Relaxed structures from a DFT study of Zn(Me-amd) adsorbed on Ir(111)

They can include metastable forms and reference structures, such as a clean host or a free molecule. Learned potentials proposed many of the starting structures, and made any amorphous part.

A slab (C4H9Ir96N2Zn), relaxed in rev-vdW-DF2 with the first 64 atoms held:
112
Lattice="10.9144 0 0 -5.4572 9.4522 0 0 0 30" pbc="T T F"
Ir 1.364 0.788 6
Ir 4.093 0.788 6
Ir 6.822 0.788 6
Ir 9.55 0.788 6
Ir 0 3.151 6
Ir 2.729 3.151 6
Ir 5.457 3.151 6
Ir 8.186 3.151 6
Ir -1.364 5.514 6
Ir 1.364 5.514 6
Ir 4.093 5.514 6
Ir 6.822 5.514 6
Ir -2.729 7.877 6
Ir 0 7.877 6
Ir 2.729 7.877 6
Ir 5.457 7.877 6
Ir 0 0 8.228
Ir 2.729 0 8.228
Ir 5.457 0 8.228
Ir 8.186 0 8.228
Ir -1.364 2.363 8.228
Ir 1.364 2.363 8.228
Ir 4.093 2.363 8.228
Ir 6.822 2.363 8.228
Ir -2.729 4.726 8.228
Ir 0 4.726 8.228
Ir 2.729 4.726 8.228
Ir 5.457 4.726 8.228
Ir -4.093 7.089 8.228
Ir -1.364 7.089 8.228
Ir 1.364 7.089 8.228
Ir 4.093 7.089 8.228
Ir 0 1.575 10.456
Ir 2.729 1.575 10.456
Ir 5.457 1.575 10.456
Ir 8.186 1.575 10.456
Ir -1.364 3.938 10.456
Ir 1.364 3.938 10.456
Ir 4.093 3.938 10.456
Ir 6.822 3.938 10.456
Ir -2.729 6.301 10.456
Ir 0 6.301 10.456
Ir 2.729 6.301 10.456
Ir 5.457 6.301 10.456
Ir -4.093 8.665 10.456
Ir -1.364 8.665 10.456
Ir 1.364 8.665 10.456
Ir 4.093 8.665 10.456
Ir 1.364 0.788 12.684
Ir 4.093 0.788 12.684
Ir 6.822 0.788 12.684
Ir 9.55 0.788 12.684
Ir 0 3.151 12.684
Ir 2.729 3.151 12.684
Ir 5.457 3.151 12.684
Ir 8.186 3.151 12.684
Ir -1.364 5.514 12.684
Ir 1.364 5.514 12.684
Ir 4.093 5.514 12.684
Ir 6.822 5.514 12.684
Ir -2.729 7.877 12.684
Ir 0 7.877 12.684
Ir 2.729 7.877 12.684
Ir 5.457 7.877 12.684
Ir 0.008 0.001 14.896
Ir 2.739 0.021 14.929
Ir -1.357 2.363 14.892
Ir 1.396 2.361 14.934
Ir 4.098 2.363 14.926
Ir 6.824 2.361 14.892
Ir -2.725 4.724 14.894
Ir 0.011 4.723 14.893
Ir 2.738 4.715 14.941
Ir 5.44 4.709 14.93
Ir -4.089 7.086 14.89
Ir -1.354 7.084 14.905
Ir 1.368 7.08 14.896
Ir 4.093 7.072 14.902
Ir 0.004 9.448 14.894
Ir 2.734 9.447 14.892
Ir 5.514 1.54 17.067
Ir -0.014 1.559 17.076
Ir 8.203 1.565 17.079
Ir -1.37 3.929 17.077
Ir 1.295 3.906 17.09
Ir 6.859 3.928 17.073
Ir -2.722 6.296 17.077
Ir -0.006 6.305 17.087
Ir 5.486 6.312 17.071
Ir 2.755 6.363 17.106
Ir -4.091 8.645 17.068
Ir -1.335 8.642 17.076
Ir 1.381 8.665 17.08
Ir 4.112 8.663 17.076
Ir 2.743 1.565 17.193
Ir 4.141 3.911 17.19
Zn 2.236 4.996 19.129
N 2.939 1.667 19.258
N 4.093 3.712 19.323
H 1.417 0.253 19.493
H 5.13 5.514 19.583
C 3.718 2.522 19.898
H 6.111 4.073 19.921
C 2.322 0.578 20.024
C 5.103 4.513 20.037
H -2.46 9.159 20.094
H 2.024 0.91 21.03
H 4.862 4.621 21.106
C 4.208 2.218 21.292
H 5.286 2.417 21.35
H 4.05 1.169 21.553
H 3.713 2.846 22.051

A slab (C4H9Ir96N2Zn), relaxed in rev-vdW-DF2 with the first 64 atoms held:
112
Lattice="10.9144 0 0 -5.4572 9.4522 0 0 0 30" pbc="T T F"
Ir 1.364 0.788 6
Ir 4.093 0.788 6
Ir 6.822 0.788 6
Ir 9.55 0.788 6
Ir 0 3.151 6
Ir 2.729 3.151 6
Ir 5.457 3.151 6
Ir 8.186 3.151 6
Ir -1.364 5.514 6
Ir 1.364 5.514 6
Ir 4.093 5.514 6
Ir 6.822 5.514 6
Ir -2.729 7.877 6
Ir 0 7.877 6
Ir 2.729 7.877 6
Ir 5.457 7.877 6
Ir 0 0 8.228
Ir 2.729 0 8.228
Ir 5.457 0 8.228
Ir 8.186 0 8.228
Ir -1.364 2.363 8.228
Ir 1.364 2.363 8.228
Ir 4.093 2.363 8.228
Ir 6.822 2.363 8.228
Ir -2.729 4.726 8.228
Ir 0 4.726 8.228
Ir 2.729 4.726 8.228
Ir 5.457 4.726 8.228
Ir -4.093 7.089 8.228
Ir -1.364 7.089 8.228
Ir 1.364 7.089 8.228
Ir 4.093 7.089 8.228
Ir 0 1.575 10.456
Ir 2.729 1.575 10.456
Ir 5.457 1.575 10.456
Ir 8.186 1.575 10.456
Ir -1.364 3.938 10.456
Ir 1.364 3.938 10.456
Ir 4.093 3.938 10.456
Ir 6.822 3.938 10.456
Ir -2.729 6.301 10.456
Ir 0 6.301 10.456
Ir 2.729 6.301 10.456
Ir 5.457 6.301 10.456
Ir -4.093 8.665 10.456
Ir -1.364 8.665 10.456
Ir 1.364 8.665 10.456
Ir 4.093 8.665 10.456
Ir 1.364 0.788 12.684
Ir 4.093 0.788 12.684
Ir 6.822 0.788 12.684
Ir 9.55 0.788 12.684
Ir 0 3.151 12.684
Ir 2.729 3.151 12.684
Ir 5.457 3.151 12.684
Ir 8.186 3.151 12.684
Ir -1.364 5.514 12.684
Ir 1.364 5.514 12.684
Ir 4.093 5.514 12.684
Ir 6.822 5.514 12.684
Ir -2.729 7.877 12.684
Ir 0 7.877 12.684
Ir 2.729 7.877 12.684
Ir 5.457 7.877 12.684
Ir 0.006 0 14.926
Ir 5.465 0 14.892
Ir 1.347 2.346 14.931
Ir -1.355 2.352 14.941
Ir 4.097 2.361 14.894
Ir 6.832 2.36 14.893
Ir 0 4.709 14.902
Ir 2.733 4.723 14.89
Ir 5.468 4.721 14.905
Ir 8.19 4.717 14.896
Ir -4.088 7.085 14.894
Ir -1.359 7.084 14.892
Ir 1.373 7.09 14.896
Ir 4.103 7.111 14.929
Ir 2.761 9.45 14.935
Ir -2.726 9.45 14.892
Ir 8.117 1.543 17.09
Ir 2.766 1.564 17.072
Ir 5.452 1.566 17.077
Ir 1.393 3.948 17.071
Ir 4.1 3.933 17.077
Ir 6.816 3.941 17.087
Ir -1.338 4 17.106
Ir -2.712 6.302 17.08
Ir 0.019 6.3 17.076
Ir 2.731 6.281 17.068
Ir 5.487 6.278 17.076
Ir -4.035 8.629 17.066
Ir 1.351 8.648 17.077
Ir -1.347 8.654 17.079
Ir 0.05 1.547 17.19
Ir 4.108 8.653 17.194
Zn 9.071 2.625 19.127
N 0.003 1.346 19.325
N 4.309 8.75 19.258
H 2.796 7.327 19.491
H 1.045 3.146 19.586
C 10.546 0.153 19.898
H 2.024 1.702 19.916
C 1.018 2.144 20.038
C 3.7 7.656 20.023
H 4.381 6.79 20.089
H 3.401 7.984 21.029
H 0.781 2.249 21.108
H 1.209 0.037 21.34
C -5.329 9.297 21.289
H 5.423 8.25 21.551
H 10.557 0.476 22.051

A slab (C4H9Ir96N2Zn), relaxed in rev-vdW-DF2 with the first 64 atoms held:
112
Lattice="10.9144 0 0 -5.4572 9.4522 0 0 0 30" pbc="T T F"
Ir 1.364 0.788 6
Ir 4.093 0.788 6
Ir 6.822 0.788 6
Ir 9.55 0.788 6
Ir 0 3.151 6
Ir 2.729 3.151 6
Ir 5.457 3.151 6
Ir 8.186 3.151 6
Ir -1.364 5.514 6
Ir 1.364 5.514 6
Ir 4.093 5.514 6
Ir 6.822 5.514 6
Ir -2.729 7.877 6
Ir 0 7.877 6
Ir 2.729 7.877 6
Ir 5.457 7.877 6
Ir 0 0 8.228
Ir 2.729 0 8.228
Ir 5.457 0 8.228
Ir 8.186 0 8.228
Ir -1.364 2.363 8.228
Ir 1.364 2.363 8.228
Ir 4.093 2.363 8.228
Ir 6.822 2.363 8.228
Ir -2.729 4.726 8.228
Ir 0 4.726 8.228
Ir 2.729 4.726 8.228
Ir 5.457 4.726 8.228
Ir -4.093 7.089 8.228
Ir -1.364 7.089 8.228
Ir 1.364 7.089 8.228
Ir 4.093 7.089 8.228
Ir 0 1.575 10.456
Ir 2.729 1.575 10.456
Ir 5.457 1.575 10.456
Ir 8.186 1.575 10.456
Ir -1.364 3.938 10.456
Ir 1.364 3.938 10.456
Ir 4.093 3.938 10.456
Ir 6.822 3.938 10.456
Ir -2.729 6.301 10.456
Ir 0 6.301 10.456
Ir 2.729 6.301 10.456
Ir 5.457 6.301 10.456
Ir -4.093 8.665 10.456
Ir -1.364 8.665 10.456
Ir 1.364 8.665 10.456
Ir 4.093 8.665 10.456
Ir 1.364 0.788 12.684
Ir 4.093 0.788 12.684
Ir 6.822 0.788 12.684
Ir 9.55 0.788 12.684
Ir 0 3.151 12.684
Ir 2.729 3.151 12.684
Ir 5.457 3.151 12.684
Ir 8.186 3.151 12.684
Ir -1.364 5.514 12.684
Ir 1.364 5.514 12.684
Ir 4.093 5.514 12.684
Ir 6.822 5.514 12.684
Ir -2.729 7.877 12.684
Ir 0 7.877 12.684
Ir 2.729 7.877 12.684
Ir 5.457 7.877 12.684
Ir 2.745 0.004 14.901
Ir 5.458 0.008 14.9
Ir 8.183 0 14.893
Ir 1.379 2.359 14.902
Ir 4.104 2.376 14.945
Ir 6.816 2.38 14.933
Ir 9.549 2.361 14.896
Ir 0.004 4.723 14.895
Ir 2.754 4.713 14.926
Ir 5.458 4.721 14.922
Ir 8.167 4.712 14.926
Ir -4.085 7.088 14.894
Ir -1.36 7.09 14.892
Ir 1.366 7.087 14.893
Ir 4.097 7.083 14.889
Ir -5.447 9.451 14.895
Ir 5.505 1.54 17.096
Ir 8.215 1.548 17.073
Ir 0.001 1.57 17.079
Ir 2.692 1.58 17.105
Ir -1.337 3.934 17.068
Ir 1.355 3.936 17.068
Ir -2.72 6.308 17.069
Ir 0.014 6.283 17.075
Ir 2.734 6.322 17.071
Ir 5.465 6.35 17.063
Ir -1.35 8.602 17.104
Ir 1.391 8.643 17.079
Ir -4.093 8.657 17.084
Ir 4.106 8.664 17.077
Ir 6.838 3.934 17.197
Ir 4.108 3.95 17.199
Zn 4.082 0.732 19.096
N 6.644 3.98 19.235
N 4.305 4.075 19.237
H 8.632 3.374 19.471
H 2.254 3.748 19.484
C 5.483 4.182 19.869
C 7.871 3.933 20.033
C 3.079 4.243 20.018
H 2.812 5.311 20.121
H -2.644 4.947 20.215
H 7.713 3.415 20.991
H 3.16 3.782 21.015
C 5.498 4.574 21.329
H 4.678 5.267 21.546
H 6.435 5.078 21.587
H 5.388 3.7 21.992

A slab (C4H9Ir96N2Zn), relaxed in rev-vdW-DF2 with the first 64 atoms held:
112
Lattice="10.9144 0 0 -5.4572 9.4522 0 0 0 30" pbc="T T F"
Ir 1.364 0.788 6
Ir 4.093 0.788 6
Ir 6.822 0.788 6
Ir 9.55 0.788 6
Ir 0 3.151 6
Ir 2.729 3.151 6
Ir 5.457 3.151 6
Ir 8.186 3.151 6
Ir -1.364 5.514 6
Ir 1.364 5.514 6
Ir 4.093 5.514 6
Ir 6.822 5.514 6
Ir -2.729 7.877 6
Ir 0 7.877 6
Ir 2.729 7.877 6
Ir 5.457 7.877 6
Ir 0 0 8.228
Ir 2.729 0 8.228
Ir 5.457 0 8.228
Ir 8.186 0 8.228
Ir -1.364 2.363 8.228
Ir 1.364 2.363 8.228
Ir 4.093 2.363 8.228
Ir 6.822 2.363 8.228
Ir -2.729 4.726 8.228
Ir 0 4.726 8.228
Ir 2.729 4.726 8.228
Ir 5.457 4.726 8.228
Ir -4.093 7.089 8.228
Ir -1.364 7.089 8.228
Ir 1.364 7.089 8.228
Ir 4.093 7.089 8.228
Ir 0 1.575 10.456
Ir 2.729 1.575 10.456
Ir 5.457 1.575 10.456
Ir 8.186 1.575 10.456
Ir -1.364 3.938 10.456
Ir 1.364 3.938 10.456
Ir 4.093 3.938 10.456
Ir 6.822 3.938 10.456
Ir -2.729 6.301 10.456
Ir 0 6.301 10.456
Ir 2.729 6.301 10.456
Ir 5.457 6.301 10.456
Ir -4.093 8.665 10.456
Ir -1.364 8.665 10.456
Ir 1.364 8.665 10.456
Ir 4.093 8.665 10.456
Ir 1.364 0.788 12.684
Ir 4.093 0.788 12.684
Ir 6.822 0.788 12.684
Ir 9.55 0.788 12.684
Ir 0 3.151 12.684
Ir 2.729 3.151 12.684
Ir 5.457 3.151 12.684
Ir 8.186 3.151 12.684
Ir -1.364 5.514 12.684
Ir 1.364 5.514 12.684
Ir 4.093 5.514 12.684
Ir 6.822 5.514 12.684
Ir -2.729 7.877 12.684
Ir 0 7.877 12.684
Ir 2.729 7.877 12.684
Ir 5.457 7.877 12.684
Ir 0.001 0 14.896
Ir 2.737 0 14.889
Ir 5.463 0.023 14.924
Ir 8.189 0.011 14.899
Ir 1.365 2.363 14.893
Ir 4.099 2.361 14.922
Ir 6.81 2.354 14.943
Ir 9.544 2.365 14.9
Ir 0.001 4.72 14.892
Ir 2.751 4.708 14.929
Ir 5.448 4.703 14.937
Ir 8.184 4.711 14.901
Ir -4.087 7.078 14.892
Ir -1.36 7.084 14.892
Ir 1.368 7.088 14.893
Ir 4.098 7.084 14.896
Ir 2.688 1.545 17.062
Ir 8.213 1.527 17.11
Ir 0.015 1.556 17.082
Ir 1.361 3.926 17.075
Ir -1.307 3.96 17.1
Ir 6.838 3.977 17.097
Ir -2.714 6.317 17.081
Ir 0.016 6.306 17.074
Ir 2.727 6.314 17.068
Ir 5.472 6.32 17.069
Ir -1.372 8.644 17.067
Ir 1.382 8.64 17.067
Ir -4.085 8.653 17.08
Ir 4.107 8.652 17.08
Ir 5.447 1.559 17.199
Ir 4.101 3.935 17.199
Zn 8.249 3.159 19.098
N 5.242 1.665 19.236
N 4.149 3.735 19.235
H 6.559 0.061 19.491
H 3.681 5.76 19.474
C 4.551 2.627 19.867
C 5.705 0.515 20.014
C 3.578 4.821 20.035
H -0.54 9.195 20.092
H 2.501 4.662 20.22
H 6.041 0.808 21.02
H 4.109 4.942 20.992
C 4.192 2.436 21.324
H 3.995 1.379 21.532
H 3.289 2.999 21.578
H 5.001 2.769 21.995

A slab (C4H9Ir96N2Zn), relaxed in rev-vdW-DF2 with the first 64 atoms held:
112
Lattice="10.9144 0 0 -5.4572 9.4522 0 0 0 30" pbc="T T F"
Ir 1.364 0.788 6
Ir 4.093 0.788 6
Ir 6.822 0.788 6
Ir 9.55 0.788 6
Ir 0 3.151 6
Ir 2.729 3.151 6
Ir 5.457 3.151 6
Ir 8.186 3.151 6
Ir -1.364 5.514 6
Ir 1.364 5.514 6
Ir 4.093 5.514 6
Ir 6.822 5.514 6
Ir -2.729 7.877 6
Ir 0 7.877 6
Ir 2.729 7.877 6
Ir 5.457 7.877 6
Ir 0 0 8.228
Ir 2.729 0 8.228
Ir 5.457 0 8.228
Ir 8.186 0 8.228
Ir -1.364 2.363 8.228
Ir 1.364 2.363 8.228
Ir 4.093 2.363 8.228
Ir 6.822 2.363 8.228
Ir -2.729 4.726 8.228
Ir 0 4.726 8.228
Ir 2.729 4.726 8.228
Ir 5.457 4.726 8.228
Ir -4.093 7.089 8.228
Ir -1.364 7.089 8.228
Ir 1.364 7.089 8.228
Ir 4.093 7.089 8.228
Ir 0 1.575 10.456
Ir 2.729 1.575 10.456
Ir 5.457 1.575 10.456
Ir 8.186 1.575 10.456
Ir -1.364 3.938 10.456
Ir 1.364 3.938 10.456
Ir 4.093 3.938 10.456
Ir 6.822 3.938 10.456
Ir -2.729 6.301 10.456
Ir 0 6.301 10.456
Ir 2.729 6.301 10.456
Ir 5.457 6.301 10.456
Ir -4.093 8.665 10.456
Ir -1.364 8.665 10.456
Ir 1.364 8.665 10.456
Ir 4.093 8.665 10.456
Ir 1.364 0.788 12.684
Ir 4.093 0.788 12.684
Ir 6.822 0.788 12.684
Ir 9.55 0.788 12.684
Ir 0 3.151 12.684
Ir 2.729 3.151 12.684
Ir 5.457 3.151 12.684
Ir 8.186 3.151 12.684
Ir -1.364 5.514 12.684
Ir 1.364 5.514 12.684
Ir 4.093 5.514 12.684
Ir 6.822 5.514 12.684
Ir -2.729 7.877 12.684
Ir 0 7.877 12.684
Ir 2.729 7.877 12.684
Ir 5.457 7.877 12.684
Ir 0.017 0.001 14.91
Ir 2.721 -0.001 14.91
Ir 4.076 2.349 14.926
Ir -1.339 2.351 14.928
Ir 1.37 2.354 14.949
Ir 6.825 2.365 14.89
Ir -2.719 4.724 14.906
Ir 0.002 4.714 14.898
Ir 2.732 4.71 14.899
Ir 5.457 4.723 14.9
Ir -4.086 7.102 14.907
Ir -1.365 7.084 14.894
Ir 1.37 7.081 14.891
Ir 4.104 7.082 14.897
Ir 0 9.451 14.895
Ir 2.737 9.451 14.892
Ir 5.494 1.575 17.069
Ir 8.172 1.573 17.068
Ir -1.368 3.95 17.085
Ir 4.118 3.948 17.087
Ir 6.83 3.935 17.08
Ir 1.371 4.003 17.119
Ir -2.721 6.297 17.082
Ir 0.01 6.298 17.076
Ir 2.744 6.292 17.078
Ir 5.468 6.296 17.081
Ir -1.32 8.618 17.062
Ir 4.07 8.625 17.06
Ir 1.377 8.657 17.072
Ir -0.044 1.529 17.163
Ir 2.797 1.524 17.159
Ir -4.08 8.665 17.238
C 1.381 0.153 19.203
N 0.231 1.081 19.205
N 2.534 1.077 19.203
Zn 1.388 2.827 19.266
H -1.301 9.191 19.589
H 4.06 9.201 19.596
H 4.477 1.473 19.854
H 9.207 1.485 19.862
C 3.714 0.689 19.963
C 9.965 0.697 19.969
H -3.193 7.913 20.211
H 5.952 7.915 20.21
C -4.077 8.557 20.299
H 3.467 0.568 21.032
H 10.216 0.574 21.035
H -4.077 9.027 21.301
